Relaxed structures from a DFT study of AlEt3 adsorbed on 4H-SiC(0001), with one OH on each top Si atom

They can include metastable forms and reference structures, such as a clean host or a free molecule. Learned potentials proposed many of the starting structures, and made any amorphous part.

A slab (AlC54H39O12Si48), relaxed in r2SCAN+rVV10 with the first 36 atoms held:
154
Lattice="10.6518 0 0 -5.3259 9.2248 0 0 0 32" pbc="T T F"
H 0 0 5
H 5.326 0 5
H 2.663 1.538 5
H 7.989 1.538 5
H 0 3.075 5
H 5.326 3.075 5
H -2.663 4.613 5
H 2.663 4.613 5
H 0 6.15 5
H 5.326 6.15 5
H -2.663 7.688 5
H 2.663 7.688 5
C 0 0 6.098
C 5.326 0 6.098
C 2.663 1.537 6.098
C 7.989 1.537 6.098
C 0 3.075 6.098
C 5.326 3.075 6.098
C -2.663 4.612 6.098
C 2.663 4.612 6.098
C 0 6.15 6.098
C 5.326 6.15 6.098
C -2.663 7.687 6.098
C 2.663 7.687 6.098
Si 3.551 0 6.729
Si 8.877 0 6.729
Si 0.888 1.537 6.729
Si 6.213 1.537 6.729
Si -1.775 3.075 6.729
Si 3.551 3.075 6.729
Si 0.888 4.612 6.729
Si 6.213 4.612 6.729
Si -1.775 6.15 6.729
Si 3.551 6.15 6.729
Si -4.438 7.687 6.729
Si 0.888 7.687 6.729
C 3.55 0.003 8.617
C 8.877 0 8.616
C 0.887 1.537 8.618
C 6.214 1.537 8.616
C -1.774 3.076 8.617
C 3.55 3.075 8.617
C 0.888 4.611 8.618
C 6.214 4.612 8.616
C 3.55 6.149 8.618
C -1.775 6.152 8.616
C 0.888 7.686 8.616
C 6.213 7.686 8.617
Si 2.662 1.541 9.249
Si 7.99 1.538 9.245
Si 0.001 3.074 9.248
Si 5.326 3.074 9.243
Si -2.661 4.615 9.245
Si 2.662 4.611 9.25
Si 0 6.148 9.246
Si 5.325 6.148 9.247
Si -2.663 7.689 9.245
Si 2.664 7.688 9.245
Si -5.326 9.223 9.247
Si 0 9.223 9.243
C 2.661 1.545 11.136
C 7.992 1.541 11.127
C 0.001 3.071 11.135
C 5.326 3.073 11.123
C -2.661 4.619 11.127
C 2.661 4.611 11.137
C 0 6.145 11.13
C 5.325 6.145 11.13
C -2.664 7.691 11.127
C 2.665 7.691 11.126
C 0 9.22 11.123
C 5.327 9.22 11.13
Si 1.777 0.005 11.766
Si 7.101 0.004 11.757
Si -0.884 1.532 11.764
Si 4.442 1.533 11.758
Si 1.77 3.079 11.784
Si 7.101 3.083 11.754
Si -0.888 4.606 11.768
Si 4.438 4.605 11.768
Si -3.551 6.156 11.763
Si 1.779 6.155 11.762
Si -0.888 7.683 11.76
Si 4.439 7.681 11.766
C 7.105 0.013 13.646
C 4.448 1.523 13.64
C 7.106 3.093 13.636
C 1.785 6.166 13.646
C -0.884 7.675 13.649
C 1.784 0.013 13.655
C -0.878 1.524 13.66
C 1.77 3.087 13.702
C -0.883 4.598 13.665
C 4.442 4.593 13.661
C -3.548 6.165 13.652
C 4.444 7.673 13.659
Si 7.992 1.555 14.23
Si 0.016 6.141 14.25
Si 2.688 1.543 14.27
Si -0.005 3.062 14.29
Si 5.343 3.052 14.261
Si -2.66 4.632 14.265
Si 2.675 4.638 14.28
Si 5.337 6.13 14.269
Si -2.649 7.701 14.266
Si 2.675 7.706 14.265
Si -5.308 9.203 14.267
Si 0.012 9.209 14.261
O 2.912 1.572 15.891
O 8.133 1.648 15.876
O 5.482 2.971 15.903
O -2.572 4.678 15.907
O 2.771 4.716 15.924
O 0.184 6.085 15.88
O 5.453 6.063 15.915
O -2.529 7.749 15.911
O 2.783 7.775 15.909
O 0.143 9.144 15.904
O -5.159 9.153 15.91
O -0.133 2.944 15.991
H -1.013 2.498 16.153
H 7.358 2.011 16.335
H 4.715 2.57 16.341
H 7.276 5.011 16.335
H 4.654 5.726 16.35
H 1.973 8.088 16.341
H 2.023 5.162 16.353
H -0.593 5.859 16.409
H -3.341 8.037 16.354
H -0.67 8.865 16.352
H 4.709 8.855 16.395
H 2.19 1.704 16.528
H 8.817 0.346 17.829
H 3.522 3.209 17.855
Al 0.242 3.098 18.015
H -1.483 5.906 17.982
H 1.142 5.609 18.146
H 1.977 1.023 18.163
H 8.312 2.741 18.337
C 1.826 2.024 18.587
C 9.23 2.287 18.734
C 0.414 4.97 18.657
C 9.087 0.761 18.802
C 3.165 2.752 18.779
C -0.892 5.747 18.89
H 10.018 0.279 19.116
H 3.956 2.099 19.162
H -0.725 6.734 19.333
H 8.31 0.437 19.501
H 3.057 3.574 19.491
H 1.427 1.78 19.586
H 0.874 4.8 19.644
H -1.554 5.199 19.565
H -1.375 2.669 19.768

A slab (AlC54H39O12Si48), relaxed in r2SCAN+rVV10 with the first 36 atoms held:
154
Lattice="10.6518 0 0 -5.3259 9.2248 0 0 0 32" pbc="T T F"
H 0 0 5
H 5.326 0 5
H 2.663 1.538 5
H 7.989 1.538 5
H 0 3.075 5
H 5.326 3.075 5
H -2.663 4.613 5
H 2.663 4.613 5
H 0 6.15 5
H 5.326 6.15 5
H -2.663 7.688 5
H 2.663 7.688 5
C 0 0 6.098
C 5.326 0 6.098
C 2.663 1.537 6.098
C 7.989 1.537 6.098
C 0 3.075 6.098
C 5.326 3.075 6.098
C -2.663 4.612 6.098
C 2.663 4.612 6.098
C 0 6.15 6.098
C 5.326 6.15 6.098
C -2.663 7.687 6.098
C 2.663 7.687 6.098
Si 3.551 0 6.729
Si 8.877 0 6.729
Si 0.888 1.537 6.729
Si 6.213 1.537 6.729
Si -1.775 3.075 6.729
Si 3.551 3.075 6.729
Si 0.888 4.612 6.729
Si 6.213 4.612 6.729
Si -1.775 6.15 6.729
Si 3.551 6.15 6.729
Si -4.438 7.687 6.729
Si 0.888 7.687 6.729
C 3.55 0.003 8.617
C 8.877 0.001 8.616
C 0.888 1.536 8.618
C 6.214 1.537 8.616
C -1.774 3.076 8.617
C 3.55 3.076 8.617
C 0.888 4.611 8.618
C 6.214 4.612 8.616
C 3.55 6.149 8.618
C -1.775 6.152 8.616
C 0.888 7.686 8.616
C 6.213 7.686 8.617
Si 2.662 1.541 9.25
Si 7.99 1.539 9.245
Si 0.002 3.074 9.248
Si 5.326 3.074 9.244
Si -2.662 4.615 9.245
Si 2.662 4.611 9.25
Si 0 6.148 9.246
Si 5.325 6.147 9.246
Si -2.663 7.69 9.246
Si 2.664 7.688 9.244
Si -5.325 9.223 9.247
Si 0 9.223 9.243
C 2.661 1.545 11.136
C 7.991 1.541 11.128
C 0.001 3.071 11.133
C 5.327 3.072 11.124
C -2.661 4.618 11.127
C 2.661 4.612 11.137
C 0.001 6.145 11.13
C 5.325 6.144 11.128
C -2.664 7.692 11.127
C 2.665 7.691 11.126
C -5.324 9.221 11.13
C 0 9.22 11.123
Si 1.777 0.006 11.768
Si 7.1 0.004 11.756
Si -0.884 1.532 11.763
Si 4.442 1.532 11.76
Si 1.77 3.08 11.783
Si 7.101 3.083 11.757
Si -0.888 4.606 11.765
Si 4.438 4.605 11.767
Si -3.551 6.157 11.762
Si 1.778 6.156 11.763
Si -0.888 7.683 11.761
Si 4.439 7.681 11.764
C 7.104 0.013 13.644
C 4.448 1.522 13.642
C 7.107 3.093 13.643
C -3.548 6.166 13.65
C 1.785 6.167 13.65
C 1.783 0.016 13.659
C -0.879 1.524 13.657
C 1.769 3.09 13.701
C -0.884 4.597 13.66
C 4.442 4.593 13.659
C -0.884 7.674 13.65
C 4.445 7.672 13.655
Si 7.992 1.553 14.232
Si 2.687 1.549 14.273
Si -0.006 3.062 14.285
Si 5.342 3.053 14.264
Si -2.658 4.635 14.264
Si 2.676 4.639 14.281
Si 0.014 6.137 14.252
Si 5.337 6.13 14.267
Si -2.65 7.702 14.267
Si 2.676 7.708 14.263
Si -5.31 9.203 14.267
Si 0.012 9.208 14.261
O 2.907 1.592 15.896
O 8.141 1.618 15.878
O 5.468 2.977 15.906
O -2.558 4.697 15.906
O 2.781 4.709 15.927
O 0.167 6.064 15.883
O 5.454 6.062 15.912
O -2.534 7.751 15.911
O 2.784 7.785 15.908
O -5.189 9.145 15.911
O 0.147 9.14 15.905
O -0.127 2.939 15.986
H -0.978 2.443 16.152
H 4.691 2.579 16.329
H 7.3 5.052 16.334
H 4.667 5.698 16.346
H 1.988 8.143 16.332
H 7.373 1.961 16.362
H 2.062 5.197 16.36
H -0.597 5.765 16.398
H -3.345 8.045 16.353
H -0.659 8.846 16.356
H 4.671 8.812 16.36
H 2.225 1.89 16.521
H 2.26 0.293 17.935
H 1.577 6.382 17.87
Al 0.238 3.145 18.011
H 7.655 3.203 17.956
H 9.238 1.114 18.114
H 2.911 2.774 18.163
H -0.773 5.58 18.345
C 1.985 2.369 18.588
C 9.379 2.043 18.679
C 0.092 5.003 18.7
C 1.325 5.907 18.82
C 2.112 0.862 18.855
C 8.029 2.748 18.878
H 2.207 5.346 19.143
H 1.208 0.467 19.325
H 7.248 2.08 19.255
H 2.952 0.622 19.514
H 1.183 6.72 19.539
H 1.939 2.871 19.572
H 8.119 3.569 19.594
H -0.92 1.702 19.665
H -0.216 4.725 19.724

A slab (AlC54H39O12Si48), relaxed in r2SCAN+rVV10 with the first 36 atoms held:
154
Lattice="10.6518 0 0 -5.3259 9.2248 0 0 0 32" pbc="T T F"
H 0 0 5
H 5.326 0 5
H 2.663 1.538 5
H 7.989 1.538 5
H 0 3.075 5
H 5.326 3.075 5
H -2.663 4.613 5
H 2.663 4.613 5
H 0 6.15 5
H 5.326 6.15 5
H -2.663 7.688 5
H 2.663 7.688 5
C 0 0 6.098
C 5.326 0 6.098
C 2.663 1.537 6.098
C 7.989 1.537 6.098
C 0 3.075 6.098
C 5.326 3.075 6.098
C -2.663 4.612 6.098
C 2.663 4.612 6.098
C 0 6.15 6.098
C 5.326 6.15 6.098
C -2.663 7.687 6.098
C 2.663 7.687 6.098
Si 3.551 0 6.729
Si 8.877 0 6.729
Si 0.888 1.537 6.729
Si 6.213 1.537 6.729
Si -1.775 3.075 6.729
Si 3.551 3.075 6.729
Si 0.888 4.612 6.729
Si 6.213 4.612 6.729
Si -1.775 6.15 6.729
Si 3.551 6.15 6.729
Si -4.438 7.687 6.729
Si 0.888 7.687 6.729
C 3.55 0.001 8.617
C 8.877 0.002 8.616
C 0.887 1.538 8.618
C 6.214 1.535 8.616
C -1.775 3.076 8.618
C 3.551 3.075 8.616
C 0.887 4.611 8.617
C 6.215 4.611 8.617
C -1.775 6.151 8.618
C 3.551 6.151 8.616
C -4.438 7.686 8.616
C 0.886 7.684 8.618
Si 0.001 -0.001 9.244
Si 2.662 1.54 9.246
Si 7.989 1.539 9.246
Si -0.001 3.076 9.25
Si 5.327 3.072 9.245
Si -2.662 4.614 9.248
Si 2.663 4.613 9.244
Si -0.001 6.146 9.25
Si 5.327 6.148 9.245
Si -2.662 7.689 9.247
Si 2.663 7.689 9.243
Si 0 9.222 9.246
C 2.662 1.543 11.128
C 7.99 1.542 11.13
C -0.002 3.075 11.137
C 5.328 3.069 11.127
C -2.662 4.616 11.133
C 2.663 4.615 11.124
C -0.002 6.142 11.137
C 5.328 6.146 11.128
C -2.661 7.691 11.13
C 2.663 7.692 11.123
C -5.324 9.222 11.126
C -0.001 9.22 11.128
Si 1.776 0.006 11.764
Si 7.1 0.004 11.761
Si -0.885 1.531 11.764
Si 4.437 1.531 11.762
Si 1.775 3.082 11.767
Si 7.101 3.081 11.765
Si -0.893 4.607 11.783
Si 4.438 4.604 11.757
Si -3.547 6.155 11.763
Si 1.778 6.155 11.76
Si -0.886 7.681 11.768
Si 4.437 7.683 11.756
C 4.441 1.521 13.65
C 4.444 4.594 13.643
C 1.785 6.165 13.642
C 4.441 7.674 13.644
C 1.781 0.016 13.655
C 7.105 0.014 13.651
C 9.773 1.52 13.65
C 1.778 3.094 13.658
C 7.105 3.09 13.66
C -0.894 4.598 13.7
C -3.542 6.163 13.657
C -0.88 7.671 13.66
Si 5.329 6.134 14.233
Si 2.674 1.557 14.267
Si 8.002 1.55 14.253
Si 0.013 3.048 14.281
Si 5.331 3.053 14.264
Si -2.669 4.625 14.285
Si 2.678 4.634 14.264
Si 0.024 6.138 14.273
Si -2.648 7.71 14.267
Si 2.675 7.704 14.261
Si -5.313 9.204 14.263
Si 0.013 9.21 14.267
O 2.79 1.625 15.913
O 8.156 1.624 15.884
O 0.118 2.979 15.927
O 5.432 2.99 15.906
O 2.805 4.71 15.906
O 0.243 6.095 15.896
O 5.478 6.069 15.878
O -2.527 7.767 15.911
O 2.809 7.772 15.905
O -5.205 9.127 15.908
O 0.13 9.162 15.911
O 7.863 4.75 15.985
H 7.013 5.245 16.152
H 2.003 1.989 16.346
H 4.638 2.635 16.335
H 2.027 5.107 16.329
H 4.651 8.769 16.332
H 7.391 1.923 16.398
H -0.602 2.494 16.361
H 4.711 5.724 16.362
H -3.319 8.102 16.358
H 2.004 8.066 16.356
H -0.682 8.869 16.354
H -0.441 5.801 16.521
H 9.582 1.306 17.869
H -0.425 7.413 17.926
Al -2.42 4.546 18.01
H 4.992 4.473 17.951
H 6.567 6.566 18.116
H 0.249 4.942 18.173
H 7.238 2.106 18.352
C -0.683 5.34 18.593
C 8.101 2.689 18.702
C 6.712 5.637 18.679
C 9.339 1.791 18.817
C -0.572 6.85 18.849
C 5.366 4.923 18.875
H -0.429 2.359 19.123
H 4.582 5.585 19.259
H -1.481 7.239 19.312
H 9.21 0.985 19.546
H 0.264 7.103 19.509
H 5.461 4.098 19.585
H -0.728 4.844 19.579
H 7.798 2.967 19.727
H 7.063 5.977 19.666

A slab (AlC54H39O12Si48), relaxed in r2SCAN+rVV10 with the first 36 atoms held:
154
Lattice="10.6518 0 0 -5.3259 9.2248 0 0 0 32" pbc="T T F"
H 0 0 5
H 5.326 0 5
H 2.663 1.538 5
H 7.989 1.538 5
H 0 3.075 5
H 5.326 3.075 5
H -2.663 4.613 5
H 2.663 4.613 5
H 0 6.15 5
H 5.326 6.15 5
H -2.663 7.688 5
H 2.663 7.688 5
C 0 0 6.098
C 5.326 0 6.098
C 2.663 1.537 6.098
C 7.989 1.537 6.098
C 0 3.075 6.098
C 5.326 3.075 6.098
C -2.663 4.612 6.098
C 2.663 4.612 6.098
C 0 6.15 6.098
C 5.326 6.15 6.098
C -2.663 7.687 6.098
C 2.663 7.687 6.098
Si 3.551 0 6.729
Si 8.877 0 6.729
Si 0.888 1.537 6.729
Si 6.213 1.537 6.729
Si -1.775 3.075 6.729
Si 3.551 3.075 6.729
Si 0.888 4.612 6.729
Si 6.213 4.612 6.729
Si -1.775 6.15 6.729
Si 3.551 6.15 6.729
Si -4.438 7.687 6.729
Si 0.888 7.687 6.729
C 3.551 0.001 8.618
C 8.877 0.001 8.615
C 0.889 1.537 8.617
C 6.213 1.536 8.617
C -1.774 3.076 8.616
C 3.551 3.075 8.618
C 0.888 4.613 8.616
C 6.213 4.609 8.618
C -1.776 6.151 8.617
C 3.551 6.15 8.616
C -4.437 7.686 8.616
C 0.886 7.688 8.618
Si 2.664 1.539 9.248
Si 7.989 1.54 9.243
Si 0.002 3.075 9.245
Si 5.325 3.071 9.249
Si -2.663 4.613 9.247
Si 2.663 4.614 9.246
Si -0.001 6.149 9.246
Si 5.327 6.147 9.244
Si -2.663 7.688 9.247
Si 2.663 7.688 9.242
Si -5.324 9.223 9.244
Si 5.324 0 9.25
C 5.324 0 11.138
C 2.664 1.541 11.135
C 7.989 1.543 11.122
C 0.004 3.073 11.129
C 5.324 3.067 11.136
C -2.663 4.615 11.13
C 2.664 4.616 11.13
C -0.001 6.147 11.129
C 5.328 6.145 11.124
C -2.662 7.691 11.131
C 2.663 7.69 11.121
C -5.324 9.22 11.125
Si 1.776 0.005 11.765
Si 7.106 0.006 11.758
Si 4.434 1.533 11.783
Si 9.764 1.533 11.753
Si 1.779 3.079 11.766
Si 7.101 3.079 11.766
Si -0.888 4.608 11.764
Si 4.441 4.608 11.762
Si -3.549 6.155 11.765
Si 1.774 6.157 11.761
Si -0.887 7.682 11.77
Si 4.437 7.68 11.754
C 7.114 0.016 13.641
C 9.769 1.526 13.636
C 4.448 4.603 13.649
C 4.441 7.67 13.638
C 1.779 0.014 13.659
C 4.435 1.526 13.701
C 1.787 3.087 13.665
C 7.104 3.087 13.656
C -0.882 4.598 13.658
C -3.543 6.164 13.655
C 1.779 6.168 13.65
C -0.881 7.674 13.662
Si 0.008 3.056 14.246
Si 5.326 9.206 14.248
Si 2.661 1.544 14.284
Si 8.005 1.555 14.258
Si 5.341 3.075 14.281
Si -2.651 4.629 14.27
Si 2.681 4.641 14.253
Si 0.015 6.134 14.274
Si 5.34 6.141 14.259
Si -2.65 7.703 14.273
Si 2.678 7.707 14.258
Si 0.027 9.203 14.268
O 8.152 1.635 15.901
O 0.149 2.951 15.898
O 5.498 3.059 15.921
O -2.526 4.7 15.914
O 2.837 4.706 15.891
O 0.143 6.053 15.915
O 5.458 6.101 15.906
O -2.53 7.782 15.912
O 2.8 7.773 15.903
O -5.249 9.156 15.885
O 0.247 9.151 15.886
O 2.557 1.638 15.988
H 1.681 2.078 16.162
H -0.636 2.581 16.336
H 1.999 8.118 16.331
H 4.596 8.836 16.315
H 7.363 1.968 16.355
H 2.054 5.003 16.38
H 7.314 4.99 16.356
H -0.67 5.774 16.361
H 4.627 5.89 16.356
H -3.354 7.974 16.384
H 4.708 3.164 16.471
H -0.49 9.031 16.508
H 6.391 0.899 17.929
H -4.522 7.85 17.888
Al 2.961 1.309 18.012
H 3.958 3.794 18.049
H 1.306 3.974 17.954
H -0.776 8.333 18.147
H 0.361 1.075 18.244
C 4.456 0.115 18.576
C 3.252 3.182 18.626
C 1.24 0.617 18.711
C 1.953 3.981 18.836
C -4.296 8.327 18.845
C 5.837 0.723 18.852
H 2.132 5.027 19.106
H -3.411 7.827 19.248
H 5.751 1.686 19.361
H 6.46 0.081 19.483
H 5.521 8.075 19.507
H 3.75 3.076 19.602
H 1.357 3.543 19.639
H -1.337 9.121 19.553
H 1.254 1.042 19.728
